Relaxed surfaces of ZrOS (P4/nmm)

Miller indices refer to the conventional cell with roughly a = 3.6 Å, c = 6.3 Å. A slab's termination, or an adsorbate's site, needn't be the most stable one. Unless it was free, the lattice is the bulk crystal's, which may come from another functional.

A (001) slab (4 O, 4 S and 4 Zr atoms), relaxed in r2SCAN+rVV10:
12
Lattice="3.5432 0 0 0 3.5432 0 0 0 25.9754" pbc="T T F"
S 2.657 2.657 7.27
Zr 0.886 0.886 8.513
O 2.657 0.886 9.771
O 0.886 2.657 9.771
Zr 2.657 2.657 11.031
S 0.886 0.886 12.159
S 2.657 2.657 13.817
Zr 0.886 0.886 14.945
O 2.657 0.886 16.205
O 0.886 2.657 16.205
Zr 2.657 2.657 17.462
S 0.886 0.886 18.705

A (001) slab (6 O, 6 S and 6 Zr atoms), relaxed in r2SCAN+rVV10 with the first 8 atoms held:
18
Lattice="3.5432 0 0 0 3.5432 0 0 0 32.2605" pbc="T T F"
S 0.886 0.886 12.19
S 2.657 2.657 13.785
Zr 0.886 0.886 14.891
O 2.657 0.886 16.13
O 0.886 2.657 16.13
Zr 2.657 2.657 17.369
S 0.886 0.886 18.475
S 2.657 2.657 20.07
S 2.657 2.657 7.291
Zr 0.886 0.886 8.534
O 2.657 0.886 9.792
O 0.886 2.657 9.792
Zr 2.657 2.657 11.049
Zr 0.886 0.886 21.211
O 2.657 0.886 22.469
O 0.886 2.657 22.469
Zr 2.657 2.657 23.727
S 0.886 0.886 24.97
